Relaxed structures from a DFT study of these cases:
- pentakis(dimethylamido)tantalum adsorbed on a full inhibitor layer of (dimethylamino)trimethylsilane (bound by SiMe3(NMe2) → SiC5H14N* + ½ H2; 1.9 per nm²) on bare Ru(0001)
- the reaction Ta(NMe2)5 → C10H29N5Ta* + H* (by C-H scission; Ta(NMe2)5 = pentakis(dimethylamido)tantalum) at a full inhibitor layer of (dimethylamino)trimethylsilane (bound by SiMe3(NMe2) → SiC5H14N* + ½ H2; 1.9 per nm²) on bare Ru(0001)
- the reaction Ta(NMe2)5 → Ta(NMe2)4* + NMe2* (Ta(NMe2)5 = pentakis(dimethylamido)tantalum) at a full inhibitor layer of (dimethylamino)trimethylsilane (bound by SiMe3(NMe2) → SiC5H14N* + ½ H2; 1.9 per nm²) on bare Ru(0001)
- the reaction [C5H14NSi]* + Ta(NMe2)5 → NMe2* + [C5H14NSi]Ta(NMe2)4* (Ta(NMe2)5 = pentakis(dimethylamido)tantalum) at a full inhibitor layer of (dimethylamino)trimethylsilane (bound by SiMe3(NMe2) → SiC5H14N* + ½ H2; 1.9 per nm²) on bare Ru(0001)
- pentakis(dimethylamido)tantalum adsorbed on a full inhibitor layer of (dimethylamino)trimethylsilane (bound by SiMe3(NMe2) → SiC5H14N* + ½ H2; 1.9 per nm²), less one molecule per cell, on bare Ru(0001)
- the reaction Ta(NMe2)5 → Ta(NMe2)4* + NMe2* (Ta(NMe2)5 = pentakis(dimethylamido)tantalum) at a full inhibitor layer of (dimethylamino)trimethylsilane (bound by SiMe3(NMe2) → SiC5H14N* + ½ H2; 1.9 per nm²), less one molecule per cell, on bare Ru(0001)
- the reaction Ta(NMe2)5 → C10H29N5Ta* + H* (by C-H scission; Ta(NMe2)5 = pentakis(dimethylamido)tantalum) at a full inhibitor layer of (dimethylamino)trimethylsilane (bound by SiMe3(NMe2) → SiC5H14N* + ½ H2; 1.9 per nm²), less one molecule per cell, on bare Ru(0001)
- the reaction [C5H14NSi]* + Ta(NMe2)5 → NMe2* + [C5H14NSi]Ta(NMe2)4* (Ta(NMe2)5 = pentakis(dimethylamido)tantalum) at a full inhibitor layer of (dimethylamino)trimethylsilane (bound by SiMe3(NMe2) → SiC5H14N* + ½ H2; 1.9 per nm²), less one molecule per cell, on bare Ru(0001)

They can include metastable forms and reference structures, such as a clean host or a free molecule. Learned potentials proposed many of the starting structures, and made any amorphous part.

A slab (C25H72N8Ru100Si3Ta), relaxed in r2SCAN+rVV10 with the first 50 atoms held:
209
Lattice="13.485 0 0 -6.7425 11.6784 0 0 0 30" pbc="T T F"
Ru 0 1.557 6
Ru 2.697 1.557 6
Ru 5.394 1.557 6
Ru 8.091 1.557 6
Ru 10.788 1.557 6
Ru -1.349 3.893 6
Ru 1.348 3.893 6
Ru 4.045 3.893 6
Ru 6.742 3.893 6
Ru 9.439 3.893 6
Ru -2.697 6.229 6
Ru 0 6.229 6
Ru 2.697 6.229 6
Ru 5.394 6.229 6
Ru 8.091 6.229 6
Ru -4.046 8.564 6
Ru -1.349 8.564 6
Ru 1.348 8.564 6
Ru 4.045 8.564 6
Ru 6.742 8.564 6
Ru -5.394 10.9 6
Ru -2.697 10.9 6
Ru 0 10.9 6
Ru 2.697 10.9 6
Ru 5.394 10.9 6
Ru 1.348 0.779 8.126
Ru 4.045 0.779 8.126
Ru 6.742 0.779 8.126
Ru 9.439 0.779 8.126
Ru 12.136 0.779 8.126
Ru 0 3.114 8.126
Ru 2.697 3.114 8.126
Ru 5.394 3.114 8.126
Ru 8.091 3.114 8.126
Ru 10.788 3.114 8.126
Ru -1.349 5.45 8.126
Ru 1.348 5.45 8.126
Ru 4.045 5.45 8.126
Ru 6.742 5.45 8.126
Ru 9.439 5.45 8.126
Ru -2.697 7.786 8.126
Ru 0 7.786 8.126
Ru 2.697 7.786 8.126
Ru 5.394 7.786 8.126
Ru 8.091 7.786 8.126
Ru -4.046 10.121 8.126
Ru -1.349 10.121 8.126
Ru 1.348 10.121 8.126
Ru 4.045 10.121 8.126
Ru 6.742 10.121 8.126
Ru 2.693 1.564 10.25
Ru 4.051 3.9 10.248
Ru 9.443 3.891 10.249
Ru 0.004 6.219 10.249
Ru 8.079 6.226 10.245
Ru 4.036 8.565 10.246
Ru 6.736 8.562 10.244
Ru 0.003 1.569 10.25
Ru 5.398 1.563 10.255
Ru 8.089 1.561 10.253
Ru 10.784 1.553 10.25
Ru -1.335 3.891 10.258
Ru 1.343 3.889 10.261
Ru 6.739 3.904 10.255
Ru -2.693 6.222 10.254
Ru 2.696 6.227 10.258
Ru 5.4 6.225 10.258
Ru -4.057 8.556 10.25
Ru -1.343 8.562 10.253
Ru 1.347 8.572 10.262
Ru -5.396 10.915 10.252
Ru -2.684 10.895 10.253
Ru 0.01 10.89 10.252
Ru 2.688 10.891 10.257
Ru 5.387 10.902 10.255
Ru 1.346 0.749 12.335
Ru 4.061 0.803 12.282
Ru 6.734 0.817 12.281
Ru 9.46 0.794 12.29
Ru 12.106 0.751 12.277
Ru 2.733 3.13 12.309
Ru 5.396 3.095 12.291
Ru 8.097 3.086 12.291
Ru 10.763 3.122 12.289
Ru 9.48 5.434 12.274
Ru -1.366 5.453 12.289
Ru 1.375 5.463 12.293
Ru 4.019 5.463 12.294
Ru 0.004 7.748 12.313
Ru -2.69 7.764 12.284
Ru 2.71 7.754 12.289
Ru 5.366 7.805 12.303
Ru 8.122 7.798 12.322
Ru -4.046 10.119 12.277
Ru -1.372 10.141 12.336
Ru 4.065 10.129 12.29
Ru 6.717 10.121 12.281
Ru -0.01 3.103 12.401
Ru 6.761 5.453 12.391
Ru 1.35 10.133 12.399
C 1.318 0.332 14.437
H 0.237 7.25 14.431
C 8.584 7.998 14.397
C -1.684 10.368 14.444
H 2.991 3.548 14.548
H 7.881 3.554 14.639
H 4.954 7.897 14.586
H 9.147 0.388 14.7
N -0.127 2.988 14.701
H 11.236 3.013 14.658
N 6.917 5.445 14.667
H -3.915 7.591 14.68
H -4.93 9.045 14.741
N 1.329 10.238 14.688
H -6.253 11.344 14.726
H -1.802 11.42 14.746
H 7.382 0.568 14.817
H 11.953 1.39 14.789
H 8.983 4.945 14.787
H -2.586 9.834 14.785
H -4.493 11.526 14.771
H 5.54 3.868 14.928
H 0.882 4.837 14.94
H -0.886 4.945 14.887
H 4.805 5.481 14.873
H 2.426 8.433 14.9
H 3.404 9.911 14.875
C 12.054 2.432 15.115
C 8.008 4.549 15.097
C 1.491 11.634 15.138
C 5.663 4.911 15.24
C 2.466 9.472 15.238
C -0.043 4.351 15.261
Si 7.257 7.114 15.326
C -0.211 7.746 15.316
Si -0.258 9.61 15.325
Si 1.199 1.923 15.359
C 2.78 2.913 15.426
H -1.229 7.356 15.412
C 5.633 8.024 15.446
H 3.629 2.231 15.533
H 5.82 9.098 15.54
H 8.32 0.006 16.231
H 11.932 2.481 16.206
H 8 4.422 16.188
H 0.377 7.386 16.168
H 2.769 3.586 16.292
H 5.684 4.949 16.339
H 5.079 7.69 16.331
H 2.471 9.502 16.338
H -0.09 4.336 16.361
H 7.127 2.312 16.735
H 8.892 6.554 17.137
C 7.846 6.863 17.099
C 0.764 1.575 17.163
C -0.329 10.057 17.157
H -0.074 0.883 17.268
H -0.497 11.122 17.321
H 9.615 4.114 17.529
H 1.635 1.103 17.629
H 9.238 1.725 17.619
H 7.771 7.82 17.623
H -1.182 9.525 17.59
C 6.683 2.415 17.735
H 0.538 2.476 17.742
H 5.963 3.229 17.706
H 7.257 6.135 17.666
H 0.558 9.757 17.721
H 6.136 1.481 17.936
H -2.719 5.367 18.033
H 11.185 3.662 18.223
C 10.35 4.378 18.289
H 4.704 5.507 18.426
C 8.752 1.669 18.606
H 8.343 0.652 18.702
N 7.695 2.659 18.743
H 4.268 3.193 19.183
H 5.88 6.476 19.335
H 9.517 1.804 19.37
C 5.179 5.646 19.412
N 9.76 4.364 19.605
H 9.464 6.819 19.783
N 5.847 4.448 19.862
C 4.878 3.39 20.078
H 4.376 5.936 20.107
Ta 7.828 4.1 20.189
H 8.173 7.956 20.199
H 5.368 2.455 20.354
H -2.192 5.583 20.432
H -1.943 3.838 20.598
C 10.775 4.628 20.607
C 8.771 7.11 20.569
H 7.34 1.195 20.906
H 4.183 3.662 20.887
N 7.925 5.997 20.941
H -4.139 7.482 21.43
H 6.347 7.289 21.538
H 10.342 4.666 21.607
N 7.909 2.996 21.833
C 7.602 1.577 21.892
C 6.942 6.444 21.914
H 6.257 5.637 22.178
H 8.462 1.005 22.266
H 6.76 1.387 22.572
H 7.438 6.788 22.833
C 8.274 3.495 23.147
H 8.497 4.56 23.111
H 9.158 2.969 23.533
H 7.459 3.337 23.867

A slab (C25H72N8Ru100Si3Ta), relaxed in r2SCAN+rVV10 with the first 50 atoms held:
209
Lattice="13.485 0 0 -6.7425 11.6784 0 0 0 30" pbc="T T F"
Ru 0 1.557 6
Ru 2.697 1.557 6
Ru 5.394 1.557 6
Ru 8.091 1.557 6
Ru 10.788 1.557 6
Ru -1.349 3.893 6
Ru 1.348 3.893 6
Ru 4.045 3.893 6
Ru 6.742 3.893 6
Ru 9.439 3.893 6
Ru -2.697 6.229 6
Ru 0 6.229 6
Ru 2.697 6.229 6
Ru 5.394 6.229 6
Ru 8.091 6.229 6
Ru -4.046 8.564 6
Ru -1.349 8.564 6
Ru 1.348 8.564 6
Ru 4.045 8.564 6
Ru 6.742 8.564 6
Ru -5.394 10.9 6
Ru -2.697 10.9 6
Ru 0 10.9 6
Ru 2.697 10.9 6
Ru 5.394 10.9 6
Ru 1.348 0.779 8.126
Ru 4.045 0.779 8.126
Ru 6.742 0.779 8.126
Ru 9.439 0.779 8.126
Ru 12.136 0.779 8.126
Ru 0 3.114 8.126
Ru 2.697 3.114 8.126
Ru 5.394 3.114 8.126
Ru 8.091 3.114 8.126
Ru 10.788 3.114 8.126
Ru -1.349 5.45 8.126
Ru 1.348 5.45 8.126
Ru 4.045 5.45 8.126
Ru 6.742 5.45 8.126
Ru 9.439 5.45 8.126
Ru -2.697 7.786 8.126
Ru 0 7.786 8.126
Ru 2.697 7.786 8.126
Ru 5.394 7.786 8.126
Ru 8.091 7.786 8.126
Ru -4.046 10.121 8.126
Ru -1.349 10.121 8.126
Ru 1.348 10.121 8.126
Ru 4.045 10.121 8.126
Ru 6.742 10.121 8.126
Ru 2.694 1.566 10.24
Ru 5.397 1.57 10.246
Ru 8.096 1.559 10.249
Ru 9.439 3.887 10.247
Ru -2.686 6.22 10.244
Ru 0 6.228 10.249
Ru 8.079 6.229 10.249
Ru -1.337 8.561 10.238
Ru 6.734 8.558 10.241
Ru 5.383 10.895 10.246
Ru 0.008 1.567 10.251
Ru 10.784 1.558 10.252
Ru -1.338 3.888 10.254
Ru 1.347 3.884 10.262
Ru 4.046 3.892 10.251
Ru 6.742 3.904 10.257
Ru 2.697 6.226 10.258
Ru 5.402 6.231 10.261
Ru -4.057 8.571 10.251
Ru 1.343 8.569 10.26
Ru 4.044 8.566 10.25
Ru -5.382 10.907 10.253
Ru -2.697 10.885 10.253
Ru 0.006 10.888 10.251
Ru 2.687 10.895 10.255
Ru 12.129 0.745 12.296
Ru 1.305 0.756 12.338
Ru 4.039 0.771 12.299
Ru 6.724 0.802 12.297
Ru 9.446 0.806 12.293
Ru 2.72 3.121 12.297
Ru 5.363 3.134 12.289
Ru 8.111 3.092 12.293
Ru 10.759 3.106 12.291
Ru 4.028 5.443 12.297
Ru -1.313 5.465 12.286
Ru 1.358 5.469 12.295
Ru 9.474 5.453 12.291
Ru -2.696 7.796 12.301
Ru -0.005 7.761 12.293
Ru 2.714 7.767 12.293
Ru 5.373 7.805 12.295
Ru 8.139 7.758 12.335
Ru -4.046 10.121 12.3
Ru 4.046 10.087 12.288
Ru 6.756 10.111 12.302
Ru -1.346 10.17 12.339
Ru 0.002 3.145 12.411
Ru 6.711 5.446 12.411
Ru 1.375 10.093 12.41
C 0.044 0.23 14.036
C 9.258 6.921 14.009
C -1.168 11.542 14.026
H 6.348 0.731 14.149
H 9.622 5.816 14.136
H 12.391 0.454 14.156
H -3.37 7.488 14.439
H 4.656 0.323 14.456
H 6.858 10.886 14.469
N -0.025 3.095 14.747
N 6.75 5.505 14.747
N 1.319 10.084 14.739
H -1.774 4.269 14.83
H 8.74 0.417 14.89
H 3.046 2.064 14.942
H 11.411 2.524 14.856
H 6.442 3.422 14.853
H 8.146 3.903 14.884
H 5.021 6.728 14.938
H 1.14 7.971 14.893
H 3.272 10.868 14.85
H 1.821 4.121 14.964
H 4.719 4.985 14.961
H 0.385 5.153 14.964
H -1.198 8.07 14.995
H 2.796 8.591 14.955
H 6.287 8.698 15.01
C -1.41 3.313 15.223
C 7.146 4.167 15.243
C 2.275 11.097 15.243
Si 0.619 1.482 15.29
C 0.79 4.194 15.311
C 5.404 5.772 15.3
Si 7.91 6.802 15.284
C 1.764 8.78 15.277
Si -0.383 10.426 15.293
C 2.437 1.564 15.7
H 2.796 0.532 15.776
C 7.015 8.366 15.755
C -1.28 8.854 15.751
H -2.343 9.101 15.851
H 7.765 9.159 15.86
H -1.451 3.343 16.321
H 7.129 4.129 16.341
H 2.317 11.095 16.34
H 0.766 4.177 16.41
H 5.421 5.772 16.402
H 1.734 8.779 16.376
H 2.59 2.049 16.669
H 9.295 5.291 16.748
H 6.517 8.24 16.72
H -0.927 8.471 16.713
H 6.912 0.712 16.768
H 12.204 0.877 16.833
H 3.208 4.731 16.844
C -0.206 1.048 16.929
C 8.731 6.218 16.874
C -0.28 11.403 16.901
H 9.438 6.991 17.19
H 0.242 0.119 17.297
H -1.3 11.556 17.27
H 1.981 6.619 17.354
H 4.021 7.956 17.41
H -0.048 1.811 17.697
H 8.011 6.083 17.686
H 0.273 10.879 17.686
C 3.354 4.498 17.908
H 4.839 9.464 17.866
H 4.295 3.963 18.007
H 3.1 9.314 18.095
H 2.534 3.821 18.195
C 4.047 8.754 18.154
C 2.087 6.398 18.428
H 6.209 3.132 18.554
N 3.333 5.704 18.714
H 1.23 5.764 18.702
H 7.177 4.586 18.869
H 2.014 7.333 18.981
H 8.165 7.964 19.043
H 6.564 8.713 19.042
C 6.565 3.819 19.341
N 4.255 8.222 19.48
C 7.276 8.169 19.654
H 4.283 2.654 19.925
H 7.212 3.221 20.001
N 5.468 4.411 20.07
Ta 4.749 6.326 20.055
H 8.599 5.987 20.242
N 6.699 6.938 20.174
H 5.09 10.041 20.193
C 4.301 9.314 20.439
H 3.349 9.866 20.442
H 7.601 8.825 20.476
C 4.668 3.359 20.678
C 7.746 6.229 20.894
H 3.815 3.775 21.216
H 2.004 6.721 21.189
H 7.373 5.304 21.328
H 5.272 2.773 21.386
H 4.487 8.943 21.447
H 8.139 6.861 21.705
N 3.96 6.354 21.86
C 2.552 6.569 22.12
H 2.11 5.707 22.638
H 5.774 5.981 22.848
H 2.398 7.452 22.755
C 4.72 6.141 23.074
H 4.35 5.263 23.621
H 4.642 7.008 23.746

A slab (C15H42N3Ru100Si3), relaxed in r2SCAN+rVV10 with the first 50 atoms held:
163
Lattice="13.485 0 0 -6.7425 11.6784 0 0 0 25" pbc="T T F"
Ru 0 1.557 6
Ru 2.697 1.557 6
Ru 5.394 1.557 6
Ru 8.091 1.557 6
Ru 10.788 1.557 6
Ru -1.349 3.893 6
Ru 1.348 3.893 6
Ru 4.045 3.893 6
Ru 6.742 3.893 6
Ru 9.439 3.893 6
Ru -2.697 6.229 6
Ru 0 6.229 6
Ru 2.697 6.229 6
Ru 5.394 6.229 6
Ru 8.091 6.229 6
Ru -4.046 8.564 6
Ru -1.349 8.564 6
Ru 1.348 8.564 6
Ru 4.045 8.564 6
Ru 6.742 8.564 6
Ru -5.394 10.9 6
Ru -2.697 10.9 6
Ru 0 10.9 6
Ru 2.697 10.9 6
Ru 5.394 10.9 6
Ru 1.348 0.779 8.126
Ru 4.045 0.779 8.126
Ru 6.742 0.779 8.126
Ru 9.439 0.779 8.126
Ru 12.136 0.779 8.126
Ru 0 3.114 8.126
Ru 2.697 3.114 8.126
Ru 5.394 3.114 8.126
Ru 8.091 3.114 8.126
Ru 10.788 3.114 8.126
Ru -1.349 5.45 8.126
Ru 1.348 5.45 8.126
Ru 4.045 5.45 8.126
Ru 6.742 5.45 8.126
Ru 9.439 5.45 8.126
Ru -2.697 7.786 8.126
Ru 0 7.786 8.126
Ru 2.697 7.786 8.126
Ru 5.394 7.786 8.126
Ru 8.091 7.786 8.126
Ru -4.046 10.121 8.126
Ru -1.349 10.121 8.126
Ru 1.348 10.121 8.126
Ru 4.045 10.121 8.126
Ru 6.742 10.121 8.126
Ru 2.694 1.565 10.24
Ru 5.398 1.568 10.245
Ru 4.047 3.891 10.249
Ru -2.689 6.219 10.244
Ru -0.001 6.228 10.249
Ru -1.338 8.561 10.237
Ru 4.045 8.567 10.249
Ru 6.735 8.559 10.24
Ru 5.384 10.897 10.245
Ru 0.009 1.568 10.252
Ru 8.095 1.558 10.251
Ru 10.784 1.559 10.253
Ru -1.339 3.888 10.254
Ru 1.348 3.886 10.262
Ru 6.742 3.902 10.256
Ru 9.44 3.889 10.251
Ru 2.697 6.227 10.257
Ru 5.402 6.232 10.261
Ru 8.077 6.229 10.252
Ru -4.061 8.57 10.252
Ru 1.343 8.568 10.261
Ru -5.381 10.909 10.253
Ru -2.696 10.884 10.252
Ru 0.007 10.887 10.252
Ru 2.689 10.895 10.255
Ru 12.133 0.75 12.297
Ru 1.306 0.757 12.34
Ru 4.037 0.767 12.297
Ru 6.724 0.797 12.299
Ru 9.448 0.805 12.293
Ru 2.722 3.119 12.295
Ru 5.36 3.127 12.286
Ru 8.112 3.09 12.293
Ru 10.761 3.108 12.293
Ru 4.026 5.442 12.294
Ru -1.318 5.469 12.285
Ru 1.356 5.475 12.293
Ru 9.469 5.458 12.296
Ru -2.694 7.8 12.293
Ru -0.006 7.762 12.294
Ru 2.718 7.767 12.293
Ru 5.374 7.804 12.295
Ru 8.136 7.755 12.34
Ru -4.046 10.119 12.301
Ru 4.053 10.088 12.286
Ru 6.757 10.111 12.298
Ru -1.345 10.167 12.339
Ru 0.007 3.151 12.41
Ru 6.705 5.436 12.411
Ru 1.384 10.093 12.413
C -1.152 11.496 14.045
C 0.051 0.265 14.052
C 9.184 6.915 14.051
H 12.398 0.479 14.164
H 6.355 0.687 14.168
H 9.573 5.824 14.161
H 4.671 0.261 14.483
H -3.462 7.499 14.485
H 6.871 10.923 14.487
N 0.007 3.145 14.749
N 6.718 5.424 14.75
N 1.37 10.104 14.746
H 6.537 3.324 14.813
H -1.702 4.378 14.82
H 3.264 11.023 14.834
H 8.651 0.483 14.888
H 3.052 2.024 14.938
H 11.425 2.645 14.856
H 8.209 3.907 14.858
H 4.713 4.793 14.921
H 0.493 5.193 14.904
H -1.062 7.968 14.898
H 1.333 7.986 14.928
H 1.888 4.109 14.964
H 4.926 6.547 14.974
H 6.106 8.587 14.97
H 2.943 8.717 14.959
C -1.37 3.413 15.222
C 7.194 4.103 15.219
C 2.257 11.184 15.235
Si 0.614 1.523 15.306
C 0.855 4.232 15.29
C 5.354 5.599 15.299
Si 7.813 6.768 15.304
C 1.906 8.838 15.295
Si -0.351 10.354 15.285
C 2.43 1.594 15.727
C 6.844 8.306 15.726
C -1.168 8.723 15.683
H -2.24 8.913 15.808
H 7.561 9.131 15.802
H 2.764 0.562 15.88
H -1.415 3.452 16.318
H 7.178 4.04 16.316
H 2.31 11.184 16.333
H 0.811 4.257 16.39
H 5.364 5.551 16.399
H 1.892 8.85 16.396
H -0.783 8.321 16.625
H 2.593 2.145 16.659
H 6.35 8.196 16.696
H 6.823 0.614 16.829
H 12.166 0.981 16.823
H 9.301 5.397 16.796
C -0.241 1.119 16.933
C 8.602 6.226 16.927
C -0.306 11.276 16.927
H 0.172 0.179 17.312
H 9.171 7.071 17.332
H -1.33 11.351 17.306
H -0.072 1.88 17.701
H 7.868 5.937 17.685
H 0.284 10.759 17.69

A slab (C25H72N8Ru100Si3Ta), relaxed in r2SCAN+rVV10 with the first 50 atoms held:
209
Lattice="13.485 0 0 -6.7425 11.6784 0 0 0 30" pbc="T T F"
Ru 0 1.557 6
Ru 2.697 1.557 6
Ru 5.394 1.557 6
Ru 8.091 1.557 6
Ru 10.788 1.557 6
Ru -1.349 3.893 6
Ru 1.348 3.893 6
Ru 4.045 3.893 6
Ru 6.742 3.893 6
Ru 9.439 3.893 6
Ru -2.697 6.229 6
Ru 0 6.229 6
Ru 2.697 6.229 6
Ru 5.394 6.229 6
Ru 8.091 6.229 6
Ru -4.046 8.564 6
Ru -1.349 8.564 6
Ru 1.348 8.564 6
Ru 4.045 8.564 6
Ru 6.742 8.564 6
Ru -5.394 10.9 6
Ru -2.697 10.9 6
Ru 0 10.9 6
Ru 2.697 10.9 6
Ru 5.394 10.9 6
Ru 1.348 0.779 8.126
Ru 4.045 0.779 8.126
Ru 6.742 0.779 8.126
Ru 9.439 0.779 8.126
Ru 12.136 0.779 8.126
Ru 0 3.114 8.126
Ru 2.697 3.114 8.126
Ru 5.394 3.114 8.126
Ru 8.091 3.114 8.126
Ru 10.788 3.114 8.126
Ru -1.349 5.45 8.126
Ru 1.348 5.45 8.126
Ru 4.045 5.45 8.126
Ru 6.742 5.45 8.126
Ru 9.439 5.45 8.126
Ru -2.697 7.786 8.126
Ru 0 7.786 8.126
Ru 2.697 7.786 8.126
Ru 5.394 7.786 8.126
Ru 8.091 7.786 8.126
Ru -4.046 10.121 8.126
Ru -1.349 10.121 8.126
Ru 1.348 10.121 8.126
Ru 4.045 10.121 8.126
Ru 6.742 10.121 8.126
Ru 2.697 1.577 10.236
Ru 5.4 1.556 10.25
Ru -1.353 3.896 10.244
Ru 4.04 3.892 10.24
Ru -2.695 6.223 10.24
Ru 2.701 6.229 10.244
Ru -4.056 8.568 10.248
Ru -1.333 8.566 10.249
Ru 4.043 8.565 10.247
Ru 6.738 8.565 10.231
Ru -0.009 1.549 10.257
Ru 10.795 1.549 10.253
Ru 8.091 1.557 10.268
Ru 1.359 3.894 10.253
Ru 6.747 3.898 10.253
Ru 9.443 3.893 10.252
Ru 0.002 6.227 10.254
Ru 5.399 6.228 10.253
Ru 8.083 6.234 10.254
Ru 1.349 8.564 10.264
Ru -5.402 10.896 10.253
Ru -2.684 10.889 10.252
Ru 0.01 10.887 10.257
Ru 2.693 10.894 10.252
Ru 5.392 10.91 10.25
Ru 1.362 0.783 12.311
Ru 4.021 0.794 12.293
Ru 6.76 0.812 12.288
Ru 9.436 0.803 12.287
Ru 5.441 3.121 12.296
Ru 8.083 3.103 12.304
Ru 10.768 3.133 12.289
Ru -0.017 3.163 12.278
Ru -1.314 5.419 12.292
Ru 1.353 5.439 12.299
Ru 4.042 5.439 12.292
Ru 6.702 5.431 12.316
Ru 9.447 5.451 12.327
Ru 0.012 7.747 12.303
Ru -2.708 7.777 12.291
Ru 2.732 7.759 12.286
Ru 5.402 7.784 12.296
Ru -4.065 10.129 12.286
Ru -1.348 10.146 12.343
Ru 4.071 10.092 12.274
Ru 6.751 10.082 12.29
Ru 12.141 0.801 12.412
Ru 2.709 3.117 12.398
Ru 8.13 7.786 12.381
Ru 1.375 10.098 12.405
C 2.693 1.717 14.04
C 9.363 7.108 14.02
H 3.533 0.943 14.185
H 1.742 1.095 14.23
H 9.507 5.979 14.221
H -3.054 7.524 14.191
N 12.101 0.864 14.406
H 0.13 7.122 14.475
C -1.466 10.41 14.467
H 5.396 10.462 14.633
H 9.48 0.009 14.715
H -1.416 2.953 14.687
H 6.215 5.576 14.651
N 1.469 10.008 14.721
H -1.398 11.475 14.73
H 2.365 8.084 14.751
H -2.451 10.065 14.802
H 2.196 5.721 14.852
H 5.388 7.874 14.859
H 3.496 9.44 14.858
H 7.766 0.384 14.967
H 5.34 3.224 15.133
C -1.044 2.038 15.166
H 3.821 5.173 15.241
C 2.515 9.08 15.182
H -5.102 10.048 15.16
C 1.816 11.35 15.209
C 5.55 11.373 15.22
H 0.048 2.145 15.272
H 8.226 2.622 15.441
C -0.216 7.647 15.386
Si -0.153 9.51 15.356
H 9.852 1.923 15.562
H 7.612 5.061 15.612
C 6.71 5.676 15.645
H -1.239 7.302 15.553
H 6.573 11.328 15.633
Si 2.991 2.533 15.731
H 9.623 3.667 15.716
C 2.82 5.302 15.66
Si 8.621 7.616 15.682
C 4.846 2.678 15.943
H 0.238 4.527 15.923
C 5.833 7.877 15.877
H 5.295 1.681 15.982
C 9.19 2.689 15.961
N 7.011 7.05 15.956
C -4.792 9.447 16.021
H 6.065 8.911 16.134
H 4.847 11.375 16.073
H 12.026 1.987 16.193
N 2.296 4.055 16.164
H 0.408 7.266 16.202
H 2.516 8.992 16.281
H -3.77 9.732 16.282
H 1.988 11.351 16.299
H 6.016 5.249 16.381
H 2.873 6.051 16.468
H 5.061 7.506 16.568
C 0.962 4.221 16.696
H 9.95 5.751 16.745
H 2.969 0.384 16.934
H 1.34 1.036 16.912
H 5.047 3.189 16.89
H -5.425 9.703 16.876
C 2.392 1.308 17.029
C -3.763 6.794 16.984
H -2.805 7.316 17.051
H 0.607 3.297 17.153
C -0.182 10.008 17.188
H -0.198 11.094 17.31
N 9.026 2.538 17.397
H 0.964 5.005 17.47
H 7.09 3.368 17.591
H -1.104 9.617 17.632
H 4.328 10.017 17.623
H 8.42 4.542 17.751
H 0.654 9.605 17.771
H 6.274 11.494 17.922
H 2.537 1.701 18.04
C 8.103 3.521 17.974
H -2.023 3.896 18.008
H 9.251 6.832 17.971
H 2.821 10.4 18.466
C 3.909 10.468 18.53
N 11.08 0.177 18.666
C 12.527 0.279 18.785
H -0.643 1.321 18.832
Ta 9.78 1.627 18.926
H 6.649 1.445 18.966
H 8.058 3.426 19.072
C -1.915 4.041 19.085
H -0.843 4.008 19.32
H -2.286 5.043 19.332
H 4.247 9.873 19.389
H 6.139 11.441 19.688
N 10.851 3.012 19.826
H -0.251 11.578 19.8
C 6.915 0.907 19.875
N 8.359 0.841 20.038
H 6.448 1.412 20.731
H 1.585 10.71 21.123
C 8.738 0.046 21.196
C 10.998 3.162 21.26
H 3.083 11.641 21.272
H -1.433 3.076 21.556
H 10.637 4.143 21.597
H 10.432 2.394 21.791
H 8.365 0.497 22.125
